Relaxed structures from a DFT study of In on Mo's site at the 1/2⟨111⟩ edge dislocation in Mo (Im-3m)

They can include metastable forms and reference structures, such as a clean host or a free molecule. Learned potentials proposed many of the starting structures, and made any amorphous part.

The defect in the dipole's cell (InMo608), relaxed in PBEsol with the first 430 atoms held:
609
Lattice="39.4671 0 0 0.48 30.9928 -2.5555 0 0 7.6665" pbc="T T T"
Mo 0.737 15.525 -1.279
Mo 19.166 15.548 -1.276
Mo 3.352 15.666 -1.283
Mo 16.553 15.688 -1.271
Mo 5.978 15.79 -1.285
Mo 13.926 15.808 -1.269
Mo 8.623 15.868 -1.281
Mo 11.278 15.875 -1.274
Mo 0.596 20.058 -1.292
Mo 3.249 20.169 -1.292
Mo 16.651 20.191 -1.264
Mo 5.921 20.255 -1.288
Mo 8.605 20.305 -1.281
Mo 11.294 20.31 -1.274
Mo 13.979 20.27 -1.267
Mo 3.116 24.606 -1.279
Mo 16.776 24.633 -1.279
Mo 5.853 24.684 -1.278
Mo 8.585 24.732 -1.278
Mo 11.314 24.739 -1.277
Mo 14.043 24.704 -1.277
Mo 39.632 28.833 -1.274
Mo 2.982 28.958 -1.275
Mo 16.897 29.002 -1.282
Mo 5.782 29.067 -1.276
Mo 8.563 29.141 -1.276
Mo 14.105 29.103 -1.283
Mo 11.332 29.156 -1.281
Mo 7.921 9.15 -0.061
Mo 0.536 0.027 -0.001
Mo 17.433 0.123 -0.001
Mo 3.369 0.162 -0.002
Mo 6.193 0.287 -0.003
Mo 14.602 0.259 -0.001
Mo 8.998 0.365 -0.001
Mo 11.792 0.355 -0.001
Mo 26 4.092 0.002
Mo 28.751 4.053 -0.001
Mo 31.499 4.063 -0.003
Mo 34.255 4.121 -0.004
Mo 23.237 4.174 0.003
Mo 37.024 4.211 -0.005
Mo 0.342 4.321 -0.009
Mo 20.457 4.281 0.006
Mo 3.151 4.448 -0.015
Mo 17.654 4.41 0.012
Mo 6.005 4.602 -0.018
Mo 14.806 4.567 0.015
Mo 11.882 4.737 0
Mo 8.942 4.756 -0.001
Mo 26.061 8.509 -0.007
Mo 28.769 8.474 -0.003
Mo 31.477 8.481 0.001
Mo 34.185 8.527 0.005
Mo 23.36 8.578 -0.009
Mo 36.887 8.604 0.007
Mo 20.668 8.673 -0.008
Mo 39.581 8.703 0.005
Mo 2.783 8.817 0
Mo 17.996 8.785 -0.003
Mo 15.368 8.926 0.015
Mo 5.402 8.957 -0.021
Mo 10.372 9.237 0.008
Mo 28.786 12.909 -0.006
Mo 31.459 12.915 0.003
Mo 26.12 12.958 -0.013
Mo 34.122 12.977 0.009
Mo 23.472 13.054 -0.015
Mo 36.768 13.08 0.011
Mo 20.845 13.179 -0.012
Mo 39.395 13.207 0.009
Mo 2.541 13.349 0.006
Mo 18.233 13.32 -0.008
Mo 5.145 13.5 0.004
Mo 15.631 13.474 -0.004
Mo 7.76 13.626 0.002
Mo 13.021 13.609 -0.001
Mo 10.391 13.67 0
Mo 39.271 17.75 -0.011
Mo 2.426 17.883 -0.013
Mo 18.353 17.864 0.012
Mo 5.066 17.995 -0.012
Mo 15.719 17.981 0.014
Mo 7.724 18.072 -0.007
Mo 10.396 18.096 0.002
Mo 13.065 18.064 0.01
Mo 2.286 22.367 -0.008
Mo 15.813 22.448 0.007
Mo 4.986 22.452 -0.007
Mo 7.693 22.509 -0.004
Mo 10.401 22.529 0.001
Mo 13.109 22.507 0.004
Mo 2.124 26.756 0.004
Mo 4.898 26.854 0.002
Mo 7.657 26.924 0.001
Mo 10.407 26.95 0
Mo 13.156 26.926 -0.003
Mo 15.914 26.857 -0.004
Mo 38.594 30.931 -0.001
Mo 12.836 9.119 0.058
Mo 4.847 6.682 1.25
Mo 7.726 6.818 1.226
Mo 22.242 2.038 1.281
Mo 36.157 2.006 1.274
Mo 38.969 2.127 1.272
Mo 19.421 2.17 1.283
Mo 2.33 2.26 1.269
Mo 16.58 2.319 1.285
Mo 5.179 2.408 1.269
Mo 8.033 2.543 1.271
Mo 13.721 2.477 1.281
Mo 10.875 2.571 1.279
Mo 25.12 6.316 1.276
Mo 27.85 6.268 1.276
Mo 30.578 6.262 1.276
Mo 33.309 6.298 1.277
Mo 22.385 6.396 1.278
Mo 36.044 6.367 1.277
Mo 19.643 6.496 1.283
Mo 38.785 6.46 1.275
Mo 2.066 6.567 1.267
Mo 16.886 6.612 1.296
Mo 14.068 6.742 1.31
Mo 11.056 6.852 1.3
Mo 27.882 10.699 1.27
Mo 30.571 10.69 1.277
Mo 33.258 10.725 1.284
Mo 22.534 10.842 1.262
Mo 25.2 10.752 1.264
Mo 35.934 10.801 1.29
Mo 38.594 10.906 1.29
Mo 1.764 11.03 1.288
Mo 19.887 10.957 1.265
Mo 17.268 11.093 1.27
Mo 4.369 11.178 1.281
Mo 14.681 11.264 1.281
Mo 6.945 11.353 1.271
Mo 12.107 11.42 1.286
Mo 9.524 11.462 1.274
Mo 35.846 15.293 1.283
Mo 22.646 15.356 1.27
Mo 38.463 15.43 1.279
Mo 20.036 15.499 1.276
Mo 1.608 15.573 1.275
Mo 17.425 15.642 1.284
Mo 4.225 15.71 1.271
Mo 6.857 15.822 1.271
Mo 14.804 15.772 1.287
Mo 9.509 15.879 1.276
Mo 12.163 15.86 1.284
Mo 1.477 20.097 1.264
Mo 4.138 20.201 1.263
Mo 14.872 20.248 1.29
Mo 17.538 20.157 1.291
Mo 6.814 20.276 1.27
Mo 9.502 20.311 1.276
Mo 12.19 20.302 1.284
Mo 1.288 24.542 1.279
Mo 4.029 24.635 1.277
Mo 17.689 24.604 1.276
Mo 6.765 24.704 1.276
Mo 9.495 24.739 1.278
Mo 12.223 24.732 1.278
Mo 14.953 24.684 1.278
Mo 1.106 28.876 1.282
Mo 3.917 28.997 1.28
Mo 17.833 28.961 1.272
Mo 6.712 29.097 1.28
Mo 12.255 29.145 1.275
Mo 15.033 29.074 1.272
Mo 9.486 29.154 1.278
Mo 37.95 4.246 2.55
Mo 1.275 4.361 2.545
Mo 4.096 4.495 2.539
Mo 6.971 4.659 2.537
Mo 26.964 8.493 2.55
Mo 21.564 8.639 2.547
Mo 24.26 8.552 2.547
Mo 6.254 9.014 2.521
Mo 8.748 9.203 2.507
Mo 27.007 12.936 2.544
Mo 24.353 13.019 2.54
Mo 21.718 13.135 2.542
Mo 19.102 13.271 2.546
Mo 0.676 17.796 2.544
Mo 3.303 17.923 2.542
Mo 5.95 18.025 2.544
Mo 0.491 22.3 2.548
Mo 3.185 22.398 2.547
Mo 5.887 22.475 2.549
Mo 1.48 0.072 2.554
Mo 18.378 0.075 2.554
Mo 4.312 0.206 2.554
Mo 15.544 0.216 2.554
Mo 7.13 0.321 2.553
Mo 12.727 0.331 2.556
Mo 9.93 0.373 2.554
Mo 24.16 4.143 2.558
Mo 26.917 4.074 2.557
Mo 29.666 4.051 2.554
Mo 32.417 4.078 2.552
Mo 35.176 4.148 2.552
Mo 21.386 4.243 2.561
Mo 18.592 4.365 2.566
Mo 15.761 4.51 2.57
Mo 12.871 4.684 2.567
Mo 9.923 4.78 2.555
Mo 29.671 8.472 2.554
Mo 32.38 8.492 2.558
Mo 35.087 8.55 2.561
Mo 37.787 8.635 2.562
Mo 1.008 8.739 2.56
Mo 18.882 8.746 2.551
Mo 3.665 8.86 2.552
Mo 16.235 8.876 2.562
Mo 13.665 9.045 2.599
Mo 11.18 9.222 2.593
Mo 29.677 12.905 2.552
Mo 32.348 12.93 2.561
Mo 35.006 13.008 2.566
Mo 37.646 13.12 2.566
Mo 0.801 13.253 2.564
Mo 3.409 13.399 2.561
Mo 16.498 13.422 2.551
Mo 6.015 13.547 2.559
Mo 13.892 13.569 2.553
Mo 8.635 13.652 2.557
Mo 11.269 13.661 2.556
Mo 19.227 17.82 2.566
Mo 16.6 17.945 2.569
Mo 13.952 18.041 2.567
Mo 8.614 18.086 2.55
Mo 11.287 18.092 2.56
Mo 16.712 22.421 2.562
Mo 8.596 22.52 2.553
Mo 11.304 22.526 2.557
Mo 14.012 22.491 2.56
Mo 39.732 26.682 2.562
Mo 3.05 26.791 2.558
Mo 16.837 26.826 2.55
Mo 5.819 26.882 2.557
Mo 8.574 26.938 2.556
Mo 11.323 26.948 2.554
Mo 14.074 26.907 2.552
Mo 39.539 30.976 2.555
Mo 37.092 2.045 3.829
Mo 20.364 2.124 3.837
Mo 0.443 2.17 3.827
Mo 3.277 2.308 3.824
Mo 17.53 2.267 3.84
Mo 14.674 2.425 3.839
Mo 6.132 2.458 3.825
Mo 8.98 2.568 3.826
Mo 11.822 2.555 3.837
Mo 26.031 6.296 3.831
Mo 28.759 6.262 3.831
Mo 31.488 6.269 3.831
Mo 34.22 6.318 3.832
Mo 23.297 6.366 3.832
Mo 36.957 6.397 3.832
Mo 0.233 6.494 3.828
Mo 20.558 6.461 3.835
Mo 2.987 6.605 3.816
Mo 17.809 6.572 3.845
Mo 5.788 6.724 3.801
Mo 8.73 6.847 3.791
Mo 26.093 10.73 3.821
Mo 28.778 10.691 3.827
Mo 31.467 10.697 3.834
Mo 34.152 10.747 3.842
Mo 23.421 10.809 3.817
Mo 36.823 10.834 3.845
Mo 20.767 10.916 3.819
Mo 39.476 10.945 3.845
Mo 18.138 11.045 3.824
Mo 2.636 11.076 3.842
Mo 5.231 11.236 3.833
Mo 15.54 11.203 3.832
Mo 7.805 11.399 3.826
Mo 12.967 11.376 3.841
Mo 10.387 11.468 3.835
Mo 36.719 15.337 3.837
Mo 20.905 15.451 3.829
Mo 39.334 15.478 3.833
Mo 2.48 15.62 3.828
Mo 18.296 15.595 3.837
Mo 15.679 15.732 3.841
Mo 5.101 15.752 3.825
Mo 7.739 15.848 3.828
Mo 13.045 15.837 3.841
Mo 10.394 15.881 3.835
Mo 39.184 20.016 3.82
Mo 2.362 20.134 3.819
Mo 18.423 20.121 3.846
Mo 5.028 20.23 3.821
Mo 15.762 20.221 3.846
Mo 7.709 20.293 3.827
Mo 10.398 20.313 3.834
Mo 13.085 20.288 3.841
Mo 2.202 24.575 3.833
Mo 4.942 24.661 3.832
Mo 7.675 24.72 3.832
Mo 10.405 24.741 3.833
Mo 13.133 24.72 3.833
Mo 15.864 24.66 3.832
Mo 2.045 28.918 3.836
Mo 18.771 28.919 3.827
Mo 4.851 29.034 3.835
Mo 15.964 29.04 3.828
Mo 7.638 29.122 3.835
Mo 13.179 29.128 3.829
Mo 10.409 29.159 3.832
Mo 15.018 6.695 3.86
Mo 12.106 6.833 3.881
Mo 19.324 0.027 5.11
Mo 2.425 0.117 5.11
Mo 5.254 0.248 5.109
Mo 16.488 0.17 5.109
Mo 8.065 0.348 5.109
Mo 13.663 0.298 5.111
Mo 10.86 0.369 5.109
Mo 25.081 4.116 5.113
Mo 27.834 4.061 5.111
Mo 30.582 4.054 5.108
Mo 33.335 4.097 5.107
Mo 22.313 4.207 5.115
Mo 36.099 4.179 5.106
Mo 19.526 4.322 5.119
Mo 38.878 4.283 5.103
Mo 2.211 4.403 5.099
Mo 5.047 4.546 5.093
Mo 16.71 4.458 5.126
Mo 13.843 4.626 5.127
Mo 7.948 4.712 5.099
Mo 10.895 4.772 5.108
Mo 25.16 8.528 5.103
Mo 27.866 8.482 5.106
Mo 30.574 8.474 5.11
Mo 33.283 8.508 5.114
Mo 22.462 8.607 5.102
Mo 35.988 8.576 5.117
Mo 19.774 8.708 5.104
Mo 38.685 8.668 5.117
Mo 1.898 8.776 5.114
Mo 17.114 8.829 5.112
Mo 4.54 8.907 5.101
Mo 14.512 8.981 5.139
Mo 7.095 9.082 5.061
Mo 9.574 9.234 5.087
Mo 27.895 12.919 5.101
Mo 30.568 12.907 5.111
Mo 25.235 12.986 5.096
Mo 33.236 12.951 5.118
Mo 35.888 13.042 5.121
Mo 22.594 13.093 5.096
Mo 19.972 13.224 5.099
Mo 38.521 13.163 5.121
Mo 1.672 13.3 5.119
Mo 4.277 13.45 5.115
Mo 17.365 13.37 5.104
Mo 14.762 13.523 5.107
Mo 6.886 13.59 5.114
Mo 12.146 13.64 5.111
Mo 9.513 13.667 5.112
Mo 38.4 17.703 5.101
Mo 1.55 17.84 5.099
Mo 20.099 17.774 5.12
Mo 17.478 17.906 5.124
Mo 4.184 17.96 5.098
Mo 14.837 18.013 5.123
Mo 6.836 18.051 5.101
Mo 9.504 18.094 5.109
Mo 12.177 18.081 5.118
Mo 1.388 22.334 5.103
Mo 4.085 22.426 5.103
Mo 17.611 22.392 5.118
Mo 6.79 22.494 5.105
Mo 9.499 22.527 5.11
Mo 12.207 22.519 5.113
Mo 14.913 22.471 5.117
Mo 1.196 26.72 5.116
Mo 3.974 26.824 5.113
Mo 17.761 26.792 5.105
Mo 6.739 26.905 5.112
Mo 9.491 26.947 5.111
Mo 12.239 26.94 5.108
Mo 14.993 26.884 5.107
Mo 37.65 30.886 5.111
Mo 12.011 9.179 5.168
Mo 6.746 6.771 6.35
Mo 35.223 1.969 6.385
Mo 21.304 2.08 6.392
Mo 38.03 2.085 6.383
Mo 1.385 2.214 6.382
Mo 18.477 2.218 6.394
Mo 4.227 2.357 6.38
Mo 15.628 2.372 6.396
Mo 7.084 2.505 6.384
Mo 12.77 2.521 6.391
Mo 9.927 2.575 6.386
Mo 24.209 6.34 6.387
Mo 26.94 6.28 6.386
Mo 29.668 6.26 6.387
Mo 32.398 6.281 6.387
Mo 35.132 6.341 6.387
Mo 21.472 6.427 6.389
Mo 37.871 6.428 6.387
Mo 1.149 6.53 6.381
Mo 18.727 6.533 6.397
Mo 3.913 6.644 6.367
Mo 15.956 6.653 6.412
Mo 13.098 6.794 6.433
Mo 9.837 6.851 6.375
Mo 26.987 10.712 6.378
Mo 29.674 10.688 6.385
Mo 32.363 10.709 6.392
Mo 24.31 10.779 6.374
Mo 35.044 10.772 6.399
Mo 21.649 10.878 6.373
Mo 37.71 10.868 6.401
Mo 0.888 10.987 6.401
Mo 19.011 11 6.377
Mo 3.505 11.125 6.396
Mo 16.403 11.146 6.383
Mo 6.089 11.297 6.385
Mo 13.826 11.325 6.396
Mo 8.665 11.438 6.381
Mo 11.248 11.452 6.396
Mo 21.775 15.403 6.383
Mo 37.592 15.383 6.391
Mo 27.933 24.116 -1.37
Mo 29.673 19.515 -1.281
Mo 27.09 19.601 -1.295
Mo 32.258 19.61 -1.268
Mo 24.519 19.783 -1.283
Mo 34.834 19.775 -1.282
Mo 21.924 19.948 -1.271
Mo 37.434 19.927 -1.29
Mo 19.302 20.083 -1.265
Mo 25.05 24.294 -1.312
Mo 34.315 24.284 -1.256
Mo 22.261 24.425 -1.291
Mo 37.095 24.398 -1.264
Mo 0.377 24.506 -1.276
Mo 19.515 24.54 -1.283
Mo 28.253 28.443 -1.285
Mo 31.116 28.449 -1.276
Mo 25.414 28.559 -1.279
Mo 33.963 28.565 -1.269
Mo 22.545 28.732 -1.286
Mo 36.808 28.703 -1.27
Mo 19.712 28.874 -1.284
Mo 31.434 24.165 -1.225
Mo 30.235 26.317 -0.057
Mo 28.8 17.331 -0.003
Mo 31.436 17.348 -0.005
Mo 26.172 17.417 -0.003
Mo 34.055 17.46 -0.006
Mo 23.566 17.567 0.001
Mo 36.662 17.605 -0.008
Mo 20.965 17.725 0.007
Mo 28.843 21.733 -0.039
Mo 31.305 21.804 0.043
Mo 26.367 21.928 -0.048
Mo 33.806 21.994 0.019
Mo 23.817 22.11 -0.011
Mo 36.405 22.144 0
Mo 21.181 22.254 0.005
Mo 39.065 22.261 -0.007
Mo 18.505 22.36 0.006
Mo 27.233 26.285 -0.004
Mo 33.149 26.374 0.02
Mo 24.309 26.489 -0.02
Mo 35.996 26.517 0.016
Mo 21.486 26.632 -0.01
Mo 38.805 26.643 0.008
Mo 18.687 26.757 -0.007
Mo 30.147 30.629 0.002
Mo 27.351 30.666 0.001
Mo 32.949 30.69 0.001
Mo 24.53 30.78 0.001
Mo 35.77 30.806 0
Mo 21.697 30.923 0
Mo 25.96 24.238 1.237
Mo 25.043 1.922 1.28
Mo 27.821 1.856 1.281
Mo 30.587 1.852 1.276
Mo 33.366 1.912 1.276
Mo 27.909 15.135 1.269
Mo 30.565 15.12 1.277
Mo 25.266 15.221 1.266
Mo 33.216 15.181 1.283
Mo 30.542 19.535 1.285
Mo 27.947 19.561 1.258
Mo 25.373 19.712 1.268
Mo 33.119 19.654 1.283
Mo 35.698 19.828 1.271
Mo 22.792 19.897 1.281
Mo 20.179 20.041 1.289
Mo 38.307 19.973 1.264
In 29.175 24.139 1.293
Mo 32.452 24.192 1.327
Mo 35.239 24.324 1.302
Mo 23.195 24.385 1.259
Mo 38.014 24.434 1.284
Mo 20.426 24.503 1.272
Mo 29.21 28.442 1.28
Mo 26.353 28.521 1.265
Mo 32.063 28.479 1.293
Mo 34.913 28.611 1.287
Mo 23.499 28.678 1.27
Mo 37.753 28.747 1.284
Mo 20.654 28.828 1.271
Mo 34.926 17.505 2.549
Mo 37.529 17.655 2.547
Mo 27.197 21.857 2.498
Mo 24.681 22.057 2.54
Mo 25.264 26.431 2.54
Mo 22.422 26.587 2.542
Mo 19.616 26.719 2.547
Mo 29.679 17.325 2.55
Mo 27.046 17.379 2.552
Mo 32.313 17.377 2.551
Mo 24.435 17.517 2.556
Mo 21.834 17.673 2.561
Mo 29.671 21.719 2.561
Mo 32.132 21.868 2.601
Mo 34.663 22.047 2.569
Mo 22.067 22.212 2.556
Mo 37.288 22.186 2.55
Mo 19.401 22.327 2.562
Mo 28.166 26.344 2.62
Mo 31.175 26.251 2.564
Mo 34.105 26.426 2.578
Mo 36.934 26.56 2.567
Mo 28.284 30.642 2.556
Mo 31.08 30.641 2.557
Mo 25.476 30.736 2.556
Mo 33.89 30.726 2.555
Mo 36.712 30.847 2.555
Mo 22.642 30.876 2.556
Mo 28.742 1.846 3.834
Mo 25.969 1.895 3.837
Mo 31.511 1.864 3.831
Mo 34.293 1.939 3.832
Mo 23.179 1.996 3.836
Mo 28.794 15.121 3.827
Mo 31.45 15.133 3.835
Mo 26.145 15.187 3.82
Mo 34.094 15.214 3.84
Mo 23.516 15.305 3.823
Mo 28.816 19.526 3.825
Mo 31.4 19.562 3.841
Mo 26.234 19.663 3.816
Mo 33.974 19.718 3.834
Mo 23.657 19.843 3.835
Mo 36.565 19.879 3.824
Mo 21.054 19.996 3.843
Mo 26.967 24.203 3.789
Mo 24.113 24.342 3.817
Mo 36.177 24.359 3.85
Mo 21.344 24.467 3.821
Mo 38.927 24.472 3.838
Mo 18.6 24.572 3.831
Mo 30.167 28.428 3.845
Mo 27.302 28.48 3.837
Mo 33.002 28.508 3.837
Mo 24.45 28.625 3.827
Mo 35.864 28.659 3.842
Mo 21.6 28.781 3.826
Mo 38.694 28.791 3.839
Mo 30.462 24.093 3.934
Mo 33.372 24.241 3.874
Mo 28.031 21.79 5.048
Mo 27.92 17.348 5.106
Mo 30.56 17.329 5.107
Mo 33.186 17.415 5.106
Mo 25.301 17.463 5.11
Mo 22.701 17.622 5.114
Mo 35.793 17.557 5.104
Mo 32.957 21.938 5.142
Mo 25.537 22.001 5.083
Mo 35.53 22.098 5.114
Mo 22.946 22.165 5.109
Mo 38.174 22.224 5.106
Mo 20.294 22.29 5.115
Mo 29.204 26.207 5.115
Mo 32.182 26.315 5.124
Mo 26.229 26.363 5.104
Mo 23.365 26.54 5.098
Mo 35.052 26.473 5.126
Mo 37.872 26.602 5.122
Mo 20.548 26.678 5.101
Mo 29.216 30.626 5.113
Mo 26.41 30.705 5.115
Mo 32.018 30.669 5.11
Mo 23.589 30.826 5.113
Mo 34.828 30.763 5.11
Mo 20.75 30.972 5.11
Mo 30.473 21.75 5.152
Mo 29.663 1.846 6.387
Mo 26.895 1.873 6.392
Mo 32.434 1.882 6.387
Mo 24.109 1.96 6.391
Mo 29.679 15.116 6.385
Mo 27.026 15.157 6.378
Mo 32.333 15.154 6.394
Mo 24.39 15.262 6.376
Mo 34.971 15.253 6.394
